Relaxed structures from a DFT study of an interstitial O2 molecule in amorphous InGaZnO4 of low density (4.75 g/cm³)

They can include metastable forms and reference structures, such as a clean host or a free molecule. Learned potentials proposed many of the starting structures, and made any amorphous part.

A periodic cell (Ga24In24O98Zn24, net moment 2 μB), relaxed in r2SCAN:
170
Lattice="13.7735 0 0 0 13.7735 0 0 0 13.7735" pbc="T T T"
O 8.63 8.442 0.019
O 3.471 9.777 0.108
O 0.893 12.266 0.132
Ga 13.139 1.529 0.198
O 11.943 0.138 0.304
O 2.551 7.035 0.344
O 8.613 2.193 0.448
O 5.709 7.75 0.408
O 5.412 2.808 0.59
O 9.868 5.409 0.605
Ga 1.881 10.782 0.622
Ga 2.619 5.194 0.667
In 10.581 8.929 0.683
Ga 7.487 7.15 0.826
Zn 12.556 12.123 0.785
Zn 4.742 1.031 0.874
O 3.014 0.278 1.013
O 6.786 10.868 0.99
Zn 7 12.724 1.013
O 12.365 4.866 1.335
O 7.243 5.356 1.494
In 4.03 7.73 1.651
O 8.77 13.361 1.78
O 13.35 2.085 1.926
O 4.055 5.357 1.912
Zn 5.601 4.177 1.954
O 1.522 4.577 2.111
Ga 10.911 5.763 2.092
O 6.095 0.368 2.188
Ga 13.602 3.898 2.308
O 11.071 7.561 2.291
O 9.823 10.069 2.308
O 2.349 11.365 2.307
In 8.008 1.432 2.372
Zn 7.692 9.973 2.398
O 7.673 8.003 2.598
O 11.921 12.507 2.618
O 4.86 9.467 2.825
In 2.384 13.557 2.895
Zn 12.709 0.44 2.984
In 9.947 12.055 2.983
O 7.059 3.152 3.089
Zn 8.102 4.829 3.233
Ga 3.787 10.873 3.3
O 10.021 4.913 3.492
O 3.136 7.45 3.495
Zn 10.044 8.506 3.509
O 3.697 1.402 3.682
In 2.641 5.45 3.665
Ga 5.235 0.364 3.827
O 0.628 13.759 3.828
O 4.153 12.602 3.941
O 13.017 4.19 4.011
O 8.039 11.055 4.046
O 9.432 2.056 4.237
Ga 7.505 7.547 4.39
In 11.14 3.473 4.514
O 6.951 5.845 4.49
O 3.984 4.142 4.638
O 12.076 1.322 4.724
In 4.396 8.564 4.725
O 6.762 0.579 4.804
Zn 7.586 2.423 4.921
O 9.734 12.937 4.924
Zn 7.756 12.751 5.045
Ga 3.233 2.518 5.105
O 9.089 8.246 5.062
O 3.351 10.31 5.056
Ga 10.402 0.774 5.285
O 1.459 5.755 5.373
O 1.43 2.594 5.461
O 12.59 11.255 5.521
O 6.467 8.69 5.56
In 0.324 0.797 5.715
In 5.521 4.963 5.767
In 8.237 10 5.897
Zn 3.225 11.983 5.91
In 0.193 4.243 5.966
O 4.437 7.007 6.064
O 6.743 3.367 6.225
O 12.598 12.227 6.235
O 11.906 3.828 6.441
O 1.918 13.355 6.4
O 4.05 1.701 6.525
Zn 2.694 6.411 6.642
O 7.38 11.802 6.732
O 10.222 1.473 7.013
Zn 5.771 2.12 7.265
O 4.305 12.73 7.385
Ga 3.135 0.428 7.5
In 5.862 7.752 7.459
O 13.301 1.507 7.558
O 3.509 4.832 7.648
Ga 11.701 2.449 7.658
O 6.046 5.579 7.682
O 9.328 9.87 7.67
O 6.834 0.617 7.843
Ga 6.076 12.723 7.772
Zn 8.692 0.892 8.003
O 0.632 4.259 8.149
O 2.161 7.141 8.391
O 7.675 7.505 8.393
Zn 0.867 2.237 8.807
O 4.951 8.96 8.85
In 8.555 11.396 8.802
Ga 2.1 5.21 8.887
O 2.448 1.165 9.007
O 5.603 2.965 9.025
Ga 4.811 4.628 9.04
Ga 7.38 5.773 8.957
Zn 9.081 8.544 9.101
O 9.472 13.156 9.1
O 12.607 6.828 9.221
O 6.543 11.807 9.27
O 11.471 3.173 9.361
O 8.855 4.983 9.516
Zn 3.425 8.156 9.629
In 0.553 7.866 9.748
In 13.054 4.8 9.805
O 8.387 1.801 9.871
Ga 6.503 1.921 10.199
Zn 9.637 3.355 10.164
O 3.277 4.427 10.154
O 5.945 5.682 10.179
In 6.084 10.057 10.246
O 8.274 9.961 10.361
O 5.402 0.45 10.531
O 1.155 5.871 10.509
Ga 9.336 0.308 10.644
Zn 3.468 1.057 10.602
O 0.228 2.888 10.577
O 2.012 9.075 10.59
O 9.577 7.588 10.779
Zn 12.32 2.096 10.99
O 12.984 9.028 10.996
In 11.62 7.413 11.06
O 10.947 0.872 11.246
Zn 8.945 5.79 11.308
O 3.632 7.134 11.397
O 11.99 5.403 11.474
Ga 2.762 5.435 11.617
O 6.309 8.629 11.78
O 6.532 2.793 11.882
Zn 8.346 8.72 11.915
O 5.345 11.193 11.86
Ga 5.031 12.984 11.896
O 3.176 13.249 11.909
O 9.561 4.012 12.048
O 3.444 2.279 12.082
Zn 1.564 2.835 12.063
In 5.621 6.607 12.058
O 8.629 0.086 12.315
Ga 4.864 3.258 12.649
In 2.393 8.465 12.557
O 7.557 6.066 12.723
O 4.376 5.022 12.776
Ga 12.956 9.398 12.807
Zn 7.224 1.294 12.94
O 1.756 4.567 12.946
O 0.837 1.245 12.951
O 11.95 2.596 13.017
O 11.814 7.911 13.129
In 11.405 4.59 13.208
In 10.27 1.032 13.292
Ga 2.016 13.631 13.277
O 5.907 13.691 13.381
In 5.593 9.847 13.466
O 0.842 9.443 13.602
In 8.21 4.247 13.684
O 11.869 10.54 13.752

A periodic cell (Ga24In24O98Zn24, net moment 2 μB), relaxed in HSE06:
170
Lattice="13.7735 0 0 0 13.7735 0 0 0 13.7735" pbc="T T T"
O 8.644 8.454 0.025
O 3.456 9.832 0.079
O 0.885 12.281 0.109
Ga 13.122 1.549 0.218
O 11.917 0.17 0.279
O 8.606 2.225 0.437
O 2.54 7.081 0.369
O 5.694 7.782 0.42
O 5.394 2.822 0.576
O 9.892 5.415 0.621
Ga 1.863 10.805 0.616
Ga 2.547 5.249 0.715
In 10.583 8.951 0.694
Zn 4.716 1.045 0.848
Ga 7.47 7.191 0.83
Zn 12.511 12.152 0.771
O 2.985 0.304 1.023
O 6.775 10.868 0.989
Zn 6.975 12.725 1.012
O 12.371 4.893 1.354
O 7.247 5.383 1.478
In 4.035 7.723 1.67
O 8.725 13.379 1.829
O 13.332 2.103 1.943
Zn 5.596 4.221 1.892
O 4.021 5.367 1.909
Ga 10.923 5.797 2.107
O 6.048 0.377 2.169
O 1.484 4.621 2.156
In 7.941 1.44 2.33
Ga 13.574 3.908 2.344
O 11.082 7.593 2.296
O 9.85 10.107 2.317
O 2.313 11.386 2.306
Zn 7.728 9.999 2.391
O 7.646 8.032 2.593
O 11.901 12.55 2.606
O 4.798 9.483 2.835
In 2.384 13.579 2.903
Zn 12.724 0.451 3.041
In 9.947 12.095 3.004
O 7.098 3.167 3.069
Zn 8.11 4.858 3.222
Ga 3.731 10.886 3.313
O 10.029 4.967 3.508
O 3.161 7.439 3.513
Zn 10.126 8.577 3.548
O 3.692 1.414 3.715
In 2.626 5.466 3.698
Ga 5.221 0.365 3.821
O 0.657 0.016 3.86
O 4.127 12.612 3.936
O 12.995 4.188 4.047
O 8.07 11.074 4.054
O 9.491 2.125 4.325
Ga 7.52 7.579 4.381
O 6.964 5.877 4.482
In 11.114 3.54 4.571
O 6.778 0.59 4.743
O 3.964 4.172 4.672
In 4.389 8.59 4.733
O 12.118 1.297 4.793
O 12.627 9.61 4.824
Zn 7.606 2.43 4.906
O 9.746 12.984 4.933
O 9.095 8.283 5.049
Ga 3.233 2.536 5.132
O 3.317 10.316 5.068
Zn 7.775 12.773 5.056
Ga 10.431 0.806 5.33
O 1.444 5.775 5.396
O 1.43 2.62 5.491
O 6.469 8.706 5.555
In 0.334 0.828 5.743
In 5.54 4.991 5.738
O 13.023 10.135 5.817
In 8.231 10.018 5.893
In 0.193 4.263 5.995
Zn 3.177 11.971 5.953
O 4.434 7.051 6.075
O 6.709 3.37 6.181
O 1.886 13.356 6.447
O 11.913 3.852 6.474
O 4.031 1.71 6.553
Zn 2.69 6.447 6.659
O 7.364 11.807 6.721
O 10.244 1.473 7.068
Zn 5.769 2.137 7.264
O 4.296 12.736 7.391
Ga 3.124 0.429 7.519
In 5.865 7.768 7.456
O 13.31 1.531 7.586
O 6.043 5.593 7.65
Ga 11.713 2.468 7.689
O 3.495 4.883 7.674
O 9.319 9.895 7.658
O 6.836 0.618 7.806
Ga 6.071 12.728 7.766
Zn 8.694 0.886 8.031
O 0.633 4.294 8.175
O 7.697 7.498 8.331
O 2.14 7.181 8.405
Zn 0.872 2.26 8.836
In 8.549 11.395 8.802
Ga 2.096 5.252 8.913
Ga 7.383 5.781 8.912
O 4.975 8.953 8.871
O 2.444 1.17 9.022
O 5.618 2.999 9.019
Ga 4.807 4.656 9.035
Zn 9.077 8.546 9.08
O 9.455 13.144 9.131
O 12.614 6.846 9.247
O 6.543 11.799 9.251
O 11.481 3.211 9.381
O 8.831 4.981 9.509
Zn 3.412 8.194 9.635
In 13.07 4.832 9.832
In 0.547 7.892 9.763
O 8.376 1.799 9.884
O 5.948 5.742 10.135
Ga 6.491 1.939 10.195
Zn 9.631 3.366 10.167
O 3.288 4.472 10.164
O 8.263 9.958 10.343
In 6.086 10.073 10.257
O 5.4 0.461 10.526
O 1.168 5.908 10.53
Zn 3.463 1.063 10.616
O 0.233 2.923 10.6
O 1.997 9.094 10.607
Ga 9.333 0.312 10.658
O 9.59 7.601 10.768
Zn 12.321 2.133 11.002
O 12.97 9.048 10.999
In 11.622 7.433 11.073
O 10.929 0.925 11.24
Zn 8.939 5.806 11.288
O 3.637 7.18 11.423
O 12.021 5.438 11.505
Ga 2.798 5.471 11.635
O 6.313 8.658 11.799
O 6.519 2.796 11.871
Zn 8.354 8.729 11.914
O 5.35 11.21 11.857
Ga 5.027 12.997 11.893
O 3.176 13.273 11.93
In 5.64 6.635 12.025
O 3.441 2.31 12.076
Zn 1.565 2.866 12.094
O 9.574 4.048 12.052
O 8.645 0.104 12.333
Ga 4.863 3.285 12.635
In 2.391 8.499 12.568
O 4.428 5.054 12.731
O 7.559 6.088 12.713
Ga 12.946 9.423 12.806
Zn 7.222 1.31 12.926
O 0.828 1.278 12.983
O 11.943 2.629 13.037
O 1.792 4.604 12.962
O 11.803 7.946 13.131
In 11.422 4.622 13.222
In 10.268 1.088 13.275
Ga 1.997 13.651 13.283
O 5.906 13.707 13.37
In 5.571 9.867 13.47
O 0.83 9.461 13.602
In 8.243 4.291 13.685
O 11.85 10.558 13.743

A periodic cell (Ga24In24O98Zn24, charge -1, net moment 1 μB), relaxed in r2SCAN:
170
Lattice="13.7735 0 0 0 13.7735 0 0 0 13.7735" pbc="T T T"
O 8.606 8.407 0.026
O 11.847 10.51 0.006
O 3.455 9.783 0.08
O 0.893 12.256 0.095
Ga 13.136 1.51 0.193
O 11.948 0.115 0.255
O 2.538 7.031 0.335
O 8.609 2.186 0.429
O 5.663 7.723 0.357
O 5.399 2.788 0.574
O 9.868 5.396 0.605
Ga 1.863 10.776 0.606
Ga 2.615 5.187 0.651
In 10.543 8.89 0.734
Ga 7.437 7.142 0.833
Zn 12.477 12.103 0.807
Zn 4.753 1.003 0.869
O 3.017 0.263 1.001
O 6.822 10.846 0.954
Zn 7.029 12.7 1.017
O 12.357 4.85 1.339
O 7.232 5.335 1.485
In 4.018 7.737 1.636
O 8.792 13.361 1.756
O 13.338 2.075 1.922
Zn 5.597 4.159 1.937
O 4.05 5.336 1.891
O 1.52 4.575 2.106
Ga 10.905 5.768 2.094
O 6.103 0.349 2.193
Ga 13.601 3.89 2.304
O 11.102 7.545 2.306
O 9.816 10.043 2.331
O 2.296 11.361 2.302
In 8.025 1.417 2.358
Zn 7.747 9.938 2.375
O 7.484 8.004 2.556
O 11.871 12.545 2.613
O 4.817 9.498 2.758
In 2.359 13.56 2.879
Zn 12.682 0.445 3.002
O 7.058 3.134 3.065
In 9.925 12.019 3.051
Zn 8.098 4.82 3.231
Ga 3.737 10.869 3.288
O 10.018 4.914 3.485
O 3.202 7.438 3.505
O 3.673 1.415 3.663
In 2.662 5.45 3.653
Zn 10.505 8.638 3.717
O 0.615 0.007 3.826
Ga 5.203 0.366 3.812
O 4.11 12.607 3.916
O 13.025 4.187 4.011
O 8.003 11.098 3.993
O 9.429 2.118 4.243
Ga 7.569 7.564 4.343
In 11.138 3.503 4.524
O 6.994 5.853 4.492
O 4.006 4.148 4.633
O 12.07 1.327 4.745
In 4.511 8.581 4.684
O 6.681 0.587 4.849
O 11.626 9.812 4.849
Zn 7.556 2.414 4.898
O 9.599 13.067 4.875
O 9.147 8.199 4.976
Zn 7.662 12.738 5.035
Ga 3.241 2.531 5.097
O 3.384 10.291 5.051
Ga 10.376 0.822 5.287
O 1.483 5.761 5.365
O 10.799 10.708 5.378
O 1.438 2.602 5.463
O 6.538 8.707 5.524
In 0.331 0.807 5.715
In 5.549 4.994 5.754
In 8.564 10.047 5.801
Zn 3.223 11.965 5.896
In 0.208 4.257 5.96
O 4.473 7.034 6.054
O 6.738 3.372 6.214
O 11.92 3.843 6.446
O 1.918 13.345 6.392
O 4.047 1.703 6.514
Zn 2.73 6.446 6.619
O 7.449 11.77 6.735
O 10.219 1.496 7.027
Zn 5.78 2.102 7.238
O 4.329 12.723 7.346
In 5.938 7.804 7.407
Ga 3.15 0.414 7.481
O 13.304 1.504 7.559
O 3.505 4.842 7.626
Ga 11.708 2.458 7.657
O 6.047 5.597 7.68
O 9.349 9.816 7.727
Ga 6.107 12.689 7.734
O 6.833 0.602 7.841
Zn 8.693 0.869 7.993
O 0.631 4.255 8.141
O 2.147 7.143 8.37
O 7.656 7.508 8.483
Zn 0.879 2.232 8.801
O 4.96 8.946 8.828
In 8.551 11.367 8.783
Ga 2.097 5.221 8.861
O 2.453 1.146 8.99
O 5.587 2.948 9.002
Ga 4.802 4.618 9.015
Ga 7.356 5.766 8.977
Zn 9.1 8.527 9.141
O 9.46 13.138 9.095
O 12.596 6.821 9.23
O 6.536 11.79 9.255
O 11.472 3.18 9.361
O 8.841 4.973 9.516
Zn 3.428 8.153 9.599
In 0.543 7.866 9.741
In 13.058 4.795 9.803
O 8.382 1.794 9.863
O 3.261 4.417 10.127
Ga 6.497 1.912 10.178
Zn 9.63 3.347 10.16
O 5.926 5.631 10.192
In 6.089 10.039 10.232
O 8.275 9.967 10.391
O 5.403 0.439 10.526
O 1.151 5.87 10.492
Ga 9.324 0.295 10.633
Zn 3.473 1.045 10.586
O 0.226 2.872 10.568
O 2.013 9.072 10.566
O 9.582 7.574 10.809
Zn 12.31 2.096 10.991
O 12.99 8.999 11.03
In 11.622 7.392 11.086
O 10.929 0.878 11.235
Zn 8.928 5.783 11.308
O 3.616 7.124 11.378
O 12.025 5.388 11.494
Ga 2.753 5.422 11.596
O 6.3 8.618 11.769
O 5.335 11.178 11.842
O 6.523 2.775 11.867
Zn 8.338 8.723 11.93
Ga 5.036 12.969 11.887
O 3.181 13.245 11.895
O 9.567 4.01 12.042
In 5.605 6.601 12.049
O 3.437 2.277 12.057
Zn 1.559 2.828 12.056
O 8.62 0.069 12.304
In 2.384 8.461 12.539
Ga 4.859 3.247 12.633
O 7.535 6.038 12.71
O 4.356 5.008 12.763
Ga 12.933 9.368 12.843
Zn 7.215 1.28 12.927
O 1.741 4.563 12.932
O 0.844 1.243 12.955
O 11.949 2.582 13.014
In 11.403 4.574 13.214
O 11.783 7.892 13.154
In 10.258 1.007 13.29
Ga 2.018 13.617 13.263
O 5.911 13.668 13.379
In 5.588 9.843 13.46
O 0.832 9.42 13.607
In 8.211 4.243 13.679

A periodic cell (Ga24In24O98Zn24, charge -1, net moment 1 μB), relaxed in HSE06:
170
Lattice="13.7735 0 0 0 13.7735 0 0 0 13.7735" pbc="T T T"
O 8.621 8.4 0.026
O 3.443 9.811 0.043
O 0.889 12.245 0.059
O 11.92 0.133 0.215
Ga 13.122 1.512 0.206
O 8.598 2.202 0.408
O 2.53 7.052 0.355
O 5.655 7.729 0.367
O 5.394 2.78 0.554
O 9.893 5.387 0.613
Ga 1.85 10.775 0.59
Ga 2.543 5.217 0.695
In 10.55 8.902 0.727
Zn 4.717 1 0.827
Ga 7.428 7.166 0.836
Zn 12.433 12.119 0.773
O 2.982 0.269 1
O 6.796 10.824 0.954
Zn 6.992 12.678 0.995
O 12.365 4.862 1.353
O 7.237 5.347 1.465
In 4.026 7.703 1.651
O 8.728 13.363 1.787
O 13.326 2.074 1.93
Zn 5.595 4.183 1.87
O 4.016 5.322 1.884
O 1.48 4.596 2.144
Ga 10.919 5.789 2.1
O 6.036 0.332 2.158
In 7.922 1.403 2.293
Ga 13.571 3.879 2.337
O 11.109 7.566 2.295
O 9.838 10.074 2.313
O 2.274 11.358 2.287
Zn 7.775 9.949 2.37
O 7.486 8.015 2.556
O 11.85 12.575 2.58
O 4.76 9.479 2.767
In 2.363 13.554 2.878
O 7.102 3.131 3.041
In 9.922 12.051 3.039
Zn 12.704 0.436 3.053
Zn 8.106 4.838 3.218
Ga 3.69 10.852 3.294
O 10.025 4.963 3.497
O 3.219 7.401 3.514
O 3.669 1.398 3.686
In 2.645 5.439 3.681
Zn 10.524 8.665 3.711
O 0.648 0.001 3.849
Ga 5.19 0.341 3.802
O 4.091 12.588 3.91
O 13.003 4.165 4.043
O 8.052 11.095 4.006
Ga 7.563 7.584 4.344
O 9.501 2.18 4.356
O 6.997 5.868 4.478
In 11.109 3.569 4.585
O 3.982 4.148 4.659
In 4.487 8.577 4.692
O 6.715 0.579 4.76
O 12.127 1.278 4.806
Zn 7.597 2.404 4.882
O 11.653 9.82 4.864
O 9.636 13.094 4.863
O 9.144 8.227 4.957
Zn 7.707 12.747 5.043
Ga 3.238 2.518 5.115
O 3.347 10.271 5.053
Ga 10.424 0.832 5.327
O 1.466 5.747 5.381
O 10.854 10.675 5.446
O 1.436 2.589 5.489
O 6.514 8.698 5.516
In 0.336 0.791 5.742
In 5.558 4.997 5.722
In 8.6 10.058 5.805
Zn 3.188 11.93 5.927
In 0.212 4.24 5.984
O 4.462 7.041 6.06
O 6.704 3.355 6.157
O 1.898 13.318 6.433
O 4.039 1.679 6.525
O 11.931 3.845 6.482
Zn 2.718 6.448 6.632
O 7.463 11.764 6.727
O 10.257 1.46 7.082
Zn 5.783 2.1 7.228
O 4.332 12.704 7.342
In 5.935 7.792 7.397
Ga 3.149 0.39 7.491
O 13.32 1.505 7.586
O 3.491 4.861 7.649
O 6.043 5.583 7.644
Ga 11.727 2.451 7.686
O 9.352 9.822 7.728
Ga 6.113 12.673 7.721
O 6.844 0.583 7.791
Zn 8.704 0.838 8.014
O 0.636 4.265 8.163
O 2.132 7.156 8.382
O 7.686 7.473 8.4
Zn 0.891 2.232 8.823
O 4.985 8.916 8.844
In 8.548 11.347 8.79
Ga 2.097 5.233 8.885
Ga 7.361 5.749 8.925
O 2.46 1.131 8.994
O 5.603 2.958 8.987
Ga 4.802 4.624 9.005
Zn 9.093 8.504 9.117
O 9.451 13.103 9.126
O 12.607 6.817 9.247
O 6.537 11.76 9.23
O 11.489 3.198 9.377
O 8.819 4.943 9.504
Zn 3.419 8.163 9.602
In 0.542 7.867 9.748
In 13.075 4.804 9.821
O 8.372 1.77 9.867
O 3.276 4.437 10.137
O 5.932 5.67 10.144
Ga 6.489 1.909 10.164
Zn 9.631 3.333 10.159
In 6.09 10.031 10.236
O 8.26 9.939 10.372
O 5.405 0.429 10.51
O 1.167 5.882 10.51
Ga 9.324 0.281 10.643
Zn 3.473 1.034 10.592
O 0.241 2.886 10.584
O 2.002 9.066 10.578
O 9.594 7.562 10.793
Zn 12.322 2.116 10.998
O 12.978 9.001 11.017
In 11.626 7.393 11.086
O 10.909 0.927 11.22
Zn 8.927 5.772 11.281
O 3.624 7.144 11.401
O 12.053 5.404 11.514
Ga 2.79 5.434 11.611
O 6.512 2.761 11.843
O 6.301 8.621 11.782
O 5.343 11.174 11.834
Zn 8.344 8.703 11.924
Ga 5.032 12.96 11.871
O 3.182 13.246 11.903
O 9.584 4.02 12.043
In 5.625 6.602 12.017
O 3.44 2.279 12.052
Zn 1.566 2.834 12.081
O 8.64 0.071 12.317
In 2.383 8.469 12.544
Ga 4.863 3.252 12.614
O 4.41 5.016 12.718
O 7.542 6.038 12.692
Ga 12.928 9.377 12.826
Zn 7.215 1.279 12.9
O 1.779 4.575 12.944
O 0.833 1.25 12.973
O 11.949 2.602 13.028
O 11.776 7.91 13.142
In 11.424 4.593 13.222
In 10.258 1.062 13.261
Ga 1.999 13.614 13.256
O 5.908 13.668 13.353
In 5.566 9.837 13.456
O 0.822 9.415 13.597
In 8.245 4.27 13.676
O 11.831 10.515 13.748

A periodic cell (Ga24In24O98Zn24, charge -2), relaxed in r2SCAN:
170
Lattice="13.7735 0 0 0 13.7735 0 0 0 13.7735" pbc="T T T"
O 8.683 8.365 0.055
O 0.879 12.185 0.111
Ga 13.177 1.593 0.173
O 3.39 9.588 0.171
O 11.979 0.208 0.359
O 8.651 2.18 0.425
O 2.464 6.915 0.41
O 9.9 5.36 0.533
O 5.693 7.715 0.465
O 5.294 2.795 0.607
Ga 1.859 10.662 0.616
In 10.634 8.927 0.683
Zn 12.571 12.163 0.806
Zn 4.721 0.986 0.879
Ga 2.536 5.122 0.872
Ga 7.463 7.151 0.859
O 2.977 0.258 0.997
O 6.718 10.812 0.999
Zn 6.934 12.665 1.123
O 12.377 4.89 1.318
O 7.261 5.319 1.407
In 3.922 7.779 1.634
O 8.729 13.32 1.823
O 13.347 2.128 1.919
Zn 5.575 4.184 1.95
O 4.03 5.335 1.998
Ga 10.874 5.724 2.057
O 6.13 0.433 2.169
O 1.472 4.608 2.331
O 10.998 7.523 2.282
O 9.789 10.033 2.299
O 2.242 11.284 2.322
In 8.048 1.442 2.373
Ga 13.552 3.921 2.369
Zn 7.618 9.938 2.417
O 11.899 12.519 2.631
O 7.685 7.955 2.655
O 4.767 9.454 2.882
In 2.377 13.495 2.893
Zn 12.7 0.461 2.976
In 9.93 12.009 2.988
O 7.029 3.136 3.086
Zn 8.018 4.839 3.209
Zn 9.815 8.399 3.443
Ga 3.693 10.88 3.377
O 9.955 4.893 3.457
O 3.018 7.469 3.501
O 4.221 12.61 3.619
O 3.671 1.397 3.685
O 0.632 0.069 3.825
Ga 5.222 0.365 3.792
In 2.625 5.501 3.879
O 8.01 11.013 4.048
O 12.942 4.225 4.062
O 9.368 2.067 4.234
O 6.679 5.785 4.344
In 11.069 3.482 4.55
Ga 7.349 7.448 4.464
O 12.03 1.313 4.726
O 3.927 4.122 4.745
O 6.728 0.565 4.807
In 4.269 8.573 4.766
Zn 7.457 2.442 4.933
O 9.682 12.919 4.913
Zn 7.697 12.715 5.048
Ga 3.193 2.473 5.121
O 8.96 8.151 5.086
O 3.276 10.361 5.12
Ga 10.341 0.764 5.254
O 1.39 2.618 5.506
O 1.448 5.838 5.632
O 6.345 8.674 5.561
In 0.294 0.797 5.748
In 8.137 9.943 5.897
In 0.136 4.277 6.028
In 5.427 4.942 5.954
O 6.635 3.291 6.334
O 4.013 7.261 6.316
O 3.957 1.54 6.513
O 11.846 3.835 6.469
O 1.688 13.182 6.521
Zn 2.018 7.446 6.649
Zn 2.572 11.33 6.647
O 7.274 11.743 6.7
O 10.141 1.456 6.968
O 0.854 8.967 7.127
O 6.617 6.098 7.155
Zn 5.647 1.998 7.316
Ga 3.019 0.253 7.465
In 5.66 7.921 7.52
O 4.131 12.535 7.522
O 13.29 1.595 7.571
Ga 11.625 2.426 7.668
O 4.061 4.65 7.66
O 9.245 9.834 7.671
O 1.728 10.003 7.835
Ga 5.936 12.585 7.783
O 6.737 0.487 7.852
Zn 8.603 0.834 7.955
O 0.822 4.329 8.168
Ga 2.452 5.215 8.353
O 2.223 7.01 8.59
Zn 0.888 2.329 8.825
Ga 7.326 5.98 8.835
In 8.55 11.401 8.824
O 7.303 7.852 8.943
O 4.781 9.12 8.92
O 2.401 1.121 8.97
O 9.503 13.156 9.044
O 5.52 2.718 9.164
Zn 9.049 8.597 9.171
O 11.256 2.984 9.347
O 13.001 7.007 9.283
In 0.553 8.639 9.318
O 6.537 11.696 9.254
Ga 4.76 4.333 9.376
O 8.772 5.118 9.41
O 8.384 1.753 9.825
Zn 3.381 8.167 9.78
Zn 9.505 3.44 10.016
O 5.879 5.642 9.973
O 3.036 4.549 10.069
In 13.753 5.208 10.144
Ga 6.542 1.71 10.269
In 6.161 9.94 10.263
O 5.427 0.261 10.55
Zn 3.497 0.888 10.505
O 8.393 10.066 10.479
Ga 9.486 0.344 10.58
O 0.281 3.065 10.602
O 9.716 7.633 10.75
O 1.988 9.161 10.685
O 12.863 9.364 10.842
Zn 12.261 2.313 10.904
In 11.791 7.51 10.957
O 11.097 0.825 11.243
Zn 9.029 5.855 11.213
O 12.05 5.447 11.351
O 1.222 6.319 11.427
O 3.762 7.203 11.494
Ga 2.861 5.449 11.733
O 3.535 2.245 11.855
O 6.589 2.649 11.922
O 9.601 4.043 11.933
In 5.723 6.617 11.942
O 6.44 8.615 11.852
O 5.327 11.09 11.871
Ga 5.021 12.868 11.943
O 3.173 13.189 11.924
Zn 1.666 2.75 12.035
Zn 8.458 8.745 11.957
O 8.729 0.094 12.245
O 4.581 4.943 12.491
In 2.049 8.138 12.502
Ga 4.895 3.161 12.63
O 7.612 6.036 12.603
Ga 12.904 9.588 12.682
O 0.853 1.205 12.922
Zn 7.288 1.157 12.984
O 11.995 2.661 12.975
O 11.859 8.027 13.021
O 2.05 4.311 13.107
In 11.456 4.666 13.111
In 10.342 1.065 13.233
Ga 1.99 13.553 13.276
O 5.907 13.62 13.407
In 5.496 9.765 13.477
In 8.239 4.233 13.569
O 0.736 9.408 13.576
O 11.814 10.624 13.744
